Relaxed surfaces of Nb12GaGe3 (Fm-3)

Miller indices refer to the conventional cell with roughly a = 10.3 Å. A slab's termination, or an adsorbate's site, needn't be the most stable one. Unless it was free, the lattice is the bulk crystal's, which may come from another functional.

A (111) slab (4 Ga, 12 Ge and 48 Nb atoms), relaxed in r2SCAN:
64
Lattice="7.2837 0 0 0 12.6157 0 0 0 26.6742" pbc="T T F"
Ge 0.017 4.199 7.697
Nb 2.939 4.765 8.248
Nb 1.63 0.25 8.294
Nb 6.255 1.371 8.282
Nb 5.352 6.5 8.266
Nb 2.617 7.607 8.279
Nb 6.663 11.053 8.313
Ge 3.635 2.125 9.036
Ge 0.003 8.394 9.018
Nb 0.831 2.546 9.636
Nb 5.425 4.305 9.611
Nb 1.018 5.75 9.638
Nb 4.443 8.852 9.608
Nb 1.807 10.648 9.624
Nb 4.668 12.045 9.611
Ga 7.279 0.002 10.508
Ga 3.642 6.304 10.488
Nb 2.732 0.469 11.078
Nb 5.505 2.113 11.085
Nb 2.7 3.714 11.106
Nb 6.347 6.786 11.08
Nb 1.868 8.433 11.076
Nb 6.329 10.019 11.057
Ge 7.28 4.202 11.901
Ge 3.643 10.515 11.899
Nb 5.406 0.007 12.605
Nb 0.946 1.613 12.616
Nb 4.567 4.677 12.607
Nb 1.772 6.315 12.605
Nb 4.583 7.934 12.592
Nb 0.931 10.998 12.6
Ge 3.647 2.095 13.346
Ge 7.279 8.418 13.328
Nb 6.342 2.579 14.082
Nb 1.87 4.198 14.069
Nb 6.358 5.836 14.067
Nb 2.696 8.9 14.058
Nb 5.52 10.506 14.069
Nb 2.711 12.131 14.074
Ge 3.645 6.311 14.773
Ge 7.283 12.614 14.775
Nb 4.596 0.494 15.617
Nb 1.774 2.08 15.598
Nb 4.578 3.727 15.595
Nb 0.942 6.799 15.569
Nb 5.42 8.4 15.59
Nb 0.91 10.045 15.596
Ga 0 4.209 16.187
Ga 3.646 10.511 16.166
Nb 2.624 4.763 17.036
Nb 2.811 7.967 17.038
Nb 6.483 1.661 17.066
Nb 5.501 6.208 17.063
Nb 6.258 11.084 17.063
Nb 1.835 12.481 17.05
Ge 0.007 8.388 17.638
Ge 3.639 2.119 17.656
Nb 1.025 2.906 18.395
Nb 5.573 4.013 18.408
Nb 0.703 5.748 18.426
Nb 4.671 9.142 18.392
Nb 2.011 10.263 18.38
Nb 4.262 12.076 18.361
Ge 3.625 6.315 18.977

A (111) slab (2 Ga, 6 Ge and 24 Nb atoms), relaxed in r2SCAN with the first 12 atoms held:
32
Lattice="7.2837 0 0 -3.6419 6.3079 0 0 0 25.9442" pbc="T T F"
Nb 2.748 0.527 11.108
Nb 5.454 2.116 11.108
Nb 2.724 3.665 11.108
Ge 0 4.205 11.85
Nb 0.912 1.586 12.607
Nb -2.724 4.725 12.607
Nb 1.812 6.304 12.607
Ge 3.642 2.103 13.337
Nb -0.912 2.619 14.067
Nb 1.83 4.209 14.067
Nb -0.918 5.788 14.067
Ge 0 0 14.824
Ge 0 4.205 7.684
Nb 1.777 0.172 8.268
Nb 6.246 1.453 8.268
Nb 2.902 4.683 8.268
Ge 3.642 2.103 9.011
Nb 0.858 2.54 9.605
Nb -1.872 4.295 9.605
Nb 1.013 5.781 9.605
Ga 0 0 10.447
Nb 4.58 0.497 15.613
Nb 1.782 2.092 15.613
Nb 4.563 3.718 15.613
Ga 0 4.205 16.175
Nb -0.799 1.652 17.057
Nb 2.611 4.79 17.057
Nb -1.812 6.174 17.057
Ge 3.642 2.103 17.683
Nb 1.034 2.911 18.38
Nb -1.638 3.957 18.38
Nb 0.604 5.748 18.38

A (100) slab (4 Ga, 12 Ge and 48 Nb atoms, net moment 0.2 μB), relaxed in r2SCAN with the first 28 atoms held:
64
Lattice="7.2837 0 0 0 14.5674 0 0 0 25.0807" pbc="T T F"
Ge 0 0 11.242
Nb 4.554 0.894 11.242
Nb 6.39 2.73 11.242
Ga 3.642 3.642 11.242
Nb 0.894 4.554 11.242
Nb 2.73 6.39 11.242
Ge 0 7.284 11.242
Nb 4.554 8.178 11.242
Nb 6.39 10.014 11.242
Ga 3.642 10.926 11.242
Nb 0.894 11.838 11.242
Nb 2.73 13.673 11.242
Nb 1.812 1.812 12.54
Nb 5.472 5.472 12.54
Nb 1.812 9.096 12.54
Nb 5.472 12.755 12.54
Ge 3.642 0 13.817
Nb 6.366 0.918 13.805
Nb 4.56 2.724 13.83
Ge 0 3.642 13.817
Nb 2.724 4.56 13.83
Nb 0.918 6.366 13.805
Ge 3.642 7.284 13.817
Nb 6.366 8.202 13.805
Nb 4.56 10.008 13.83
Ge 0 10.926 13.817
Nb 2.724 11.843 13.83
Nb 0.918 13.65 13.805
Nb 5.647 5.617 7.482
Nb 1.637 8.95 7.482
Ge 0.014 3.686 8.679
Nb 0.901 6.402 8.747
Ge 3.642 7.284 8.679
Nb 6.382 8.165 8.747
Ge 7.27 10.882 8.679
Ge 3.642 0 8.757
Nb 6.429 0.909 8.795
Nb 4.547 2.802 8.751
Nb 2.814 4.524 8.754
Nb 4.469 10.043 8.754
Nb 2.737 11.765 8.751
Nb 0.855 13.659 8.795
Nb 1.808 1.817 9.766
Nb 5.475 12.751 9.766
Nb 5.455 5.447 9.924
Nb 1.829 9.12 9.924
Nb 5.474 5.453 15.15
Nb 1.809 9.114 15.15
Nb 1.846 1.836 15.265
Nb 5.437 12.732 15.265
Ga 0 0 16.317
Nb 4.484 0.91 16.272
Nb 6.358 2.813 16.29
Nb 0.83 4.516 16.305
Nb 2.74 6.392 16.303
Nb 4.543 8.175 16.303
Nb 6.454 10.051 16.305
Nb 0.926 11.754 16.29
Nb 2.8 13.658 16.272
Ge 3.627 3.687 16.39
Ga 0 7.284 16.424
Ge 3.657 10.88 16.39
Nb 5.226 5.626 17.593
Nb 2.058 8.941 17.593

A (211) slab (5 Ga, 15 Ge and 60 Nb atoms), relaxed in r2SCAN:
80
Lattice="7.2837 0 0 0 17.8414 0 0 0 24.2709" pbc="T T F"
Nb 6.249 0.66 7.654
Nb 0.994 5.119 7.664
Nb 6.238 9.558 7.66
Nb 1.02 14.022 7.655
Nb 5.541 3.943 7.997
Ga 3.635 6.043 8.049
Nb 1.703 8.424 7.982
Nb 5.563 12.896 7.991
Nb 1.724 17.337 7.972
Ge 3.631 1.555 8.07
Ge 3.619 10.47 8.082
Ge 3.64 14.939 8.068
Nb 0.769 2.199 8.523
Nb 6.507 6.67 8.54
Nb 0.766 11.126 8.531
Nb 6.52 15.585 8.528
Nb 2.681 3.733 9.491
Nb 4.6 8.205 9.512
Nb 2.68 12.665 9.488
Nb 4.588 17.116 9.483
Nb 5.498 2.282 9.977
Nb 1.779 6.747 9.98
Nb 5.505 11.2 9.967
Nb 1.789 15.665 9.975
Ga 7.268 0.012 10.132
Ge 0.017 4.472 10.143
Ge 7.268 8.932 10.142
Ge 0.016 13.399 10.14
Nb 4.585 5.172 10.544
Nb 4.587 14.088 10.548
Nb 2.702 0.715 10.557
Nb 2.691 9.625 10.567
Nb 0.945 2.261 11.601
Nb 6.347 6.715 11.596
Nb 0.929 11.173 11.585
Nb 6.346 15.636 11.598
Nb 5.395 0.743 12.135
Ge 3.642 2.974 12.135
Nb 1.888 5.204 12.135
Ge 3.643 7.432 12.144
Nb 5.407 9.661 12.131
Ga 3.642 11.894 12.135
Nb 1.877 14.127 12.14
Ge 3.641 16.357 12.127
Nb 6.339 3.687 12.67
Nb 0.938 8.153 12.673
Nb 6.355 12.616 12.686
Nb 0.936 17.074 12.675
Nb 2.699 0.775 13.726
Nb 4.582 5.233 13.714
Nb 2.697 9.7 13.723
Nb 4.593 14.164 13.704
Ge 7.266 1.475 14.128
Ga 0.015 5.935 14.139
Ge 7.268 10.389 14.131
Ge 0.016 14.856 14.129
Nb 1.786 3.665 14.294
Nb 5.495 8.124 14.296
Nb 1.779 12.589 14.304
Nb 5.504 17.042 14.291
Nb 4.602 2.214 14.78
Nb 2.695 6.673 14.788
Nb 4.603 11.124 14.782
Nb 2.684 15.584 14.759
Nb 6.515 3.749 15.748
Nb 0.764 8.203 15.743
Nb 6.518 12.662 15.739
Nb 0.777 17.119 15.731
Ge 3.653 4.392 16.201
Ge 3.644 8.85 16.203
Ge 3.665 13.318 16.189
Ga 3.648 17.745 16.222
Nb 1.743 2.004 16.274
Nb 5.559 6.452 16.299
Nb 1.72 10.892 16.28
Nb 5.581 15.365 16.289
Nb 6.29 0.828 16.607
Nb 1.034 5.287 16.617
Nb 6.264 9.766 16.616
Nb 1.046 14.231 16.611

A (110) slab (3 Ga, 9 Ge and 36 Nb atoms, net moment 2 μB), relaxed in r2SCAN with the first 16 atoms held:
48
Lattice="7.2837 0 0 0 10.3007 0 0 0 24.8114" pbc="T T F"
Ge 3.642 0 11.032
Ge 0 2.575 11.032
Ga 3.642 5.15 11.032
Ge 0 7.726 11.032
Nb 6.372 0 11.926
Nb 4.56 2.563 11.95
Nb 6.39 5.15 11.944
Nb 4.56 7.738 11.95
Nb 1.83 1.298 12.844
Nb 1.83 9.003 12.844
Nb 1.812 3.852 12.862
Nb 1.812 6.448 12.862
Nb 4.536 0 13.762
Nb 6.366 2.588 13.756
Nb 4.554 5.15 13.78
Nb 6.366 7.713 13.756
Ga 0.14 0 7.644
Ge 3.491 2.578 7.66
Ge 0.162 5.15 7.659
Ge 3.491 7.723 7.66
Nb 2.883 0 8.294
Nb 0.81 2.608 8.288
Nb 2.852 5.15 8.251
Nb 0.81 7.693 8.288
Nb 5.474 3.864 9.147
Nb 5.474 6.437 9.147
Nb 5.451 1.296 9.183
Nb 5.451 9.004 9.183
Nb 1.008 0 10.165
Nb 2.642 2.565 10.19
Nb 1.012 5.15 10.19
Nb 2.642 7.736 10.19
Ga 0.011 0 14.598
Ge 3.62 2.574 14.607
Ge 0.016 5.15 14.608
Ge 3.62 7.727 14.607
Nb 2.662 0 15.735
Nb 0.963 2.589 15.735
Nb 2.664 5.15 15.732
Nb 0.963 7.712 15.735
Nb 5.449 1.282 16.35
Nb 5.456 3.86 16.335
Nb 5.456 6.441 16.335
Nb 5.449 9.019 16.35
Nb 0.658 0 17.246
Nb 2.963 2.557 17.241
Nb 2.963 7.743 17.241
Nb 0.657 5.15 17.25

A (311) slab (4 Ga, 12 Ge and 48 Nb atoms, net moment 1 μB), relaxed in r2SCAN with the first 21 atoms held:
64
Lattice="7.2837 0 0 -3.6419 12.0787 0 0 0 27.1879" pbc="T T F"
Ga 3.642 5.49 11.652
Nb 6.366 0.273 12.026
Nb 5.472 3.282 12.046
Nb -0.894 6.315 12.041
Ge 3.642 1.098 12.429
Nb 0.918 1.934 12.809
Nb 4.554 7.976 12.824
Nb -1.812 10.977 12.804
Ge 0 8.784 13.205
Nb 2.724 3.557 13.602
Nb 1.812 6.592 13.607
Nb 2.73 9.593 13.586
Ge 0 4.392 13.982
Nb 5.454 2.209 14.364
Nb 4.56 5.217 14.384
Nb 0.894 11.254 14.369
Ga 0 0 14.758
Nb 2.748 0.825 15.147
Nb -0.918 6.862 15.132
Nb -1.812 9.87 15.152
Ge 3.642 7.686 15.534
Nb 5.113 5.662 7.545
Nb 6.155 2.489 7.682
Ge 3.53 3.445 7.858
Nb 1.701 1.357 8.175
Nb 0.744 4.039 8.243
Nb -2.648 10.025 8.383
Ga 0.025 11.056 8.647
Nb 2.009 8.97 8.908
Nb 2.893 11.776 8.996
Nb 2.648 5.757 9.056
Ge -0.031 6.594 9.361
Nb 4.586 1.38 9.669
Nb 5.458 4.42 9.658
Nb 4.536 7.401 9.752
Ge -0.006 2.195 10.196
Nb 1.792 0.03 10.393
Nb 2.693 3.011 10.486
Nb -0.902 9.061 10.461
Ge 3.67 9.884 10.953
Nb 0.898 4.687 11.247
Nb 1.832 7.756 11.179
Nb 0.957 10.683 11.254
Nb 0.966 2.513 15.914
Nb 0.896 8.469 15.942
Nb 1.861 5.444 16.007
Ge 3.667 3.283 16.232
Nb -0.91 4.103 16.726
Nb 2.701 10.173 16.656
Nb 5.454 1.07 16.779
Ge -0.006 10.947 16.971
Nb 4.483 5.746 17.398
Nb -2.676 11.776 17.49
Nb -1.812 8.687 17.615
Ga 0.013 6.545 17.845
Nb 2.697 7.394 18.132
Nb 2.908 1.371 18.168
Nb 2.001 4.138 18.287
Ge 0.057 2.115 18.509
Nb 4.704 3.13 18.776
Nb 0.817 9.131 18.909
Nb 1.699 11.796 18.996
Ge 3.576 9.782 19.231
Nb -1.061 10.746 19.483

A (210) slab (5 Ga, 15 Ge and 60 Nb atoms, net moment 0.2 μB), relaxed in r2SCAN with the first 32 atoms held:
80
Lattice="10.3007 0 0 5.1504 11.5165 0 0 0 25.746" pbc="T T F"
Ge 5.15 6.91 10.854
Ga 10.301 6.91 10.854
Nb 5.15 11.513 11.446
Nb 10.301 11.502 11.424
Nb 2.563 1.723 11.997
Nb 7.738 1.723 11.997
Nb 3.852 4.618 12
Nb 6.448 4.618 12
Nb 9.003 4.595 12.012
Nb 11.599 4.595 12.012
Nb 7.713 7.49 12.015
Nb 12.888 7.49 12.015
Ge 7.726 10.365 12.006
Ge 12.876 10.365 12.006
Nb 5.15 9.217 12.566
Nb 10.301 9.228 12.588
Ga 5.15 2.303 13.158
Ge 10.301 2.303 13.158
Nb 5.15 6.895 13.727
Nb 10.301 6.906 13.749
Nb 1.298 0.011 14.304
Nb 9.003 0.011 14.304
Nb 2.563 2.884 14.319
Nb 7.738 2.884 14.319
Ge 2.575 5.758 14.309
Ge 7.726 5.758 14.309
Nb 7.738 8.633 14.3
Nb 12.863 8.633 14.3
Nb 9.003 11.505 14.315
Nb 11.599 11.505 14.315
Nb 5.15 4.622 14.892
Nb 10.301 4.61 14.869
Nb 2.559 4.993 7.502
Nb 7.741 4.993 7.502
Ge 7.725 7.923 7.488
Ge 12.876 7.923 7.488
Nb 7.776 10.651 7.535
Nb 12.825 10.651 7.535
Nb 1.369 2.278 7.59
Nb 3.783 2.282 7.59
Nb 6.518 2.282 7.59
Nb 8.932 2.278 7.59
Nb 5.15 7.172 8.072
Nb 10.301 7.166 8.065
Ga 5.15 11.489 8.535
Ge 5.15 0.004 8.586
Nb 5.15 4.663 9.043
Nb 10.301 4.674 9.035
Nb 2.57 0.576 9.604
Nb 7.731 0.576 9.604
Nb 7.713 6.272 9.664
Nb 12.888 6.272 9.664
Nb 6.435 9.216 9.677
Nb 9.015 9.237 9.664
Nb 11.586 9.237 9.664
Nb 14.166 9.216 9.677
Ge 2.574 3.472 9.807
Ge 7.727 3.472 9.807
Nb 5.15 2.285 10.258
Nb 10.301 2.287 10.258
Ga 5.15 9.216 15.333
Ge 10.301 9.227 15.349
Nb 10.301 2.303 16.029
Nb 5.15 2.326 16.061
Ge 2.578 1.218 16.529
Ge 7.723 1.218 16.529
Nb 9.006 6.992 16.522
Nb 11.595 6.992 16.522
Nb 3.859 6.942 16.563
Nb 6.442 6.942 16.563
Nb 2.615 4.179 16.697
Nb 7.686 4.179 16.697
Nb 7.762 9.866 16.717
Nb 12.839 9.866 16.717
Nb 5.15 11.322 17.127
Nb 10.301 11.342 17.123
Ga 10.301 4.701 17.536
Ge 5.15 4.688 17.557
Nb 5.15 9.141 18.008
Nb 10.301 9.096 18.031

A (201) slab (5 Ga, 15 Ge and 60 Nb atoms), relaxed in r2SCAN with the first 32 atoms held:
80
Lattice="10.3007 0 0 -5.1504 11.5165 0 0 0 25.7254" pbc="T T F"
Nb 2.588 3.464 10.854
Nb 7.713 3.464 10.854
Ge -2.575 10.365 11.425
Ge 2.575 10.365 11.425
Nb -2.563 5.749 11.997
Nb 2.563 5.749 11.997
Nb 1.298 1.146 12.588
Nb 9.003 1.146 12.588
Nb 3.852 1.157 12.566
Nb 6.448 1.157 12.566
Nb 0 4.037 12.592
Nb 5.15 4.015 12.581
Ge 0 6.91 12.577
Ga 5.15 6.91 12.577
Nb 0 9.782 12.562
Nb 5.15 9.805 12.573
Nb -2.563 8.071 13.158
Nb 2.563 8.071 13.158
Ge 2.575 3.455 13.729
Ge 7.726 3.455 13.729
Nb -2.588 10.356 14.3
Nb 2.588 10.356 14.3
Ge 0 0 14.88
Ga 5.15 0 14.88
Nb 0 2.873 14.865
Nb 5.15 2.895 14.877
Nb -1.298 5.764 14.869
Nb 1.298 5.764 14.869
Nb 3.852 5.753 14.892
Nb 6.448 5.753 14.892
Nb 0 8.621 14.884
Nb 5.15 8.644 14.895
Nb -2.61 7.97 7.578
Nb 2.61 7.97 7.578
Ga 0 9.237 7.928
Nb 0 0.758 8.016
Nb 5.15 0.792 8.01
Nb 5.15 6.435 8.033
Ge 5.15 9.23 7.965
Nb -1.189 3.433 8.132
Nb 1.189 3.433 8.132
Nb 3.957 3.462 8.134
Nb 6.344 3.462 8.134
Nb 0 6.433 8.06
Nb -2.581 10.255 8.632
Nb 2.581 10.255 8.632
Ge -2.576 5.78 9.199
Ge 2.576 5.78 9.199
Nb 2.585 1.149 9.571
Nb 7.715 1.149 9.571
Nb 0 5.162 10.226
Nb 5.15 5.173 10.231
Nb 0 10.989 10.203
Nb 5.15 10.963 10.211
Nb -1.288 8.067 10.262
Nb 1.288 8.067 10.262
Nb 3.86 8.074 10.264
Nb 6.441 8.074 10.264
Ga 0 2.266 10.367
Ge 5.15 2.279 10.356
Nb 2.568 1.209 15.391
Nb 7.732 1.209 15.391
Ge -2.581 8.06 15.961
Ge 2.581 8.06 15.961
Nb 2.581 3.472 16.61
Nb 7.72 3.472 16.61
Ge 5.15 4.58 17.126
Nb 0 7.392 17.091
Nb 5.15 7.402 17.126
Nb -3.921 10.385 17.079
Nb -1.222 10.389 17.078
Nb 1.222 10.389 17.078
Nb 3.921 10.385 17.079
Nb 0 1.531 17.245
Ga 0 4.561 17.158
Nb 5.15 1.55 17.252
Nb -2.597 5.843 17.539
Nb 2.597 5.843 17.539
Ge 2.578 1.075 18.078
Ge 7.722 1.075 18.078

A (331) slab (5 Ga, 15 Ge and 60 Nb atoms, net moment 0.4 μB), relaxed in r2SCAN with the first 32 atoms held:
80
Lattice="7.2837 0 0 3.6419 15.8745 0 0 0 27.4804" pbc="T T F"
Nb 1.83 2.515 11.513
Nb 4.554 6.479 11.54
Nb 8.202 14.426 11.528
Ge 3.642 9.19 11.819
Nb 6.366 3.979 12.105
Nb 2.748 11.906 12.116
Nb 5.472 15.862 12.109
Ge 7.284 6.684 12.41
Nb 4.536 1.462 12.704
Nb 8.202 9.389 12.716
Nb 5.454 13.38 12.712
Ge 3.642 4.177 13.001
Nb 2.73 6.889 13.281
Nb 5.454 10.853 13.307
Nb 10.008 14.816 13.292
Ga 7.284 1.671 13.592
Nb 8.202 4.4 13.891
Nb 5.472 8.363 13.876
Nb 8.196 12.327 13.903
Ge 7.284 15.039 14.183
Nb 2.748 1.88 14.479
Nb 5.472 5.836 14.472
Nb 2.724 9.828 14.468
Ge 3.642 12.532 14.773
Nb 5.454 3.354 15.075
Nb 8.178 7.31 15.067
Nb 4.56 15.237 15.079
Ge 7.284 10.026 15.364
Nb 6.372 12.738 15.644
Nb 5.454 0.827 15.671
Nb 2.724 4.79 15.655
Ga 3.642 7.519 15.955
Nb 3.04 0.155 7.629
Ge 3.706 10.812 7.898
Nb 4.3 13.431 8.148
Nb 5.226 1.855 8.239
Nb 2.551 2.823 8.625
Nb 6.446 10.891 8.723
Nb 9.129 15.15 8.76
Nb 0.997 0.507 9.115
Ga 3.625 5.824 9.05
Nb 4.3 8.525 9.193
Nb 9.151 12.566 9.196
Ge 7.238 3.328 9.575
Nb 6.34 13.994 9.649
Nb 6.437 6.05 9.793
Nb 9.165 10.077 9.828
Ge 3.614 0.8 10.186
Nb 4.445 3.514 10.297
Nb 1.804 7.561 10.439
Nb 4.657 11.546 10.35
Ge 3.651 14.199 10.713
Nb 6.298 8.975 10.824
Nb 6.353 1.031 10.89
Nb 1.743 5.037 10.943
Ga 7.308 11.712 11.28
Nb 4.645 10.242 16.212
Nb 9.135 14.175 16.24
Nb 0.927 2.312 16.31
Ge 7.298 5.027 16.476
Nb 9.121 11.688 16.883
Nb 6.473 15.709 16.893
Ge 3.657 2.542 17.015
Nb 6.3 7.729 16.952
Nb 4.632 5.189 17.397
Nb 9.139 9.19 17.365
Nb 4.414 13.149 17.482
Ge 0.01 0.007 17.599
Nb 6.286 2.826 18.036
Nb 1.843 6.636 17.957
Nb 6.44 10.7 17.977
Ga 7.179 13.369 18.142
Nb 1.843 4.095 18.528
Nb 4.687 0.507 18.554
Nb 4.283 8.182 18.59
Ge 3.751 10.836 18.688
Nb 1.978 1.531 18.935
Nb 6.446 5.839 19.032
Nb 4.248 3.189 19.607
Ge 3.682 5.858 19.852
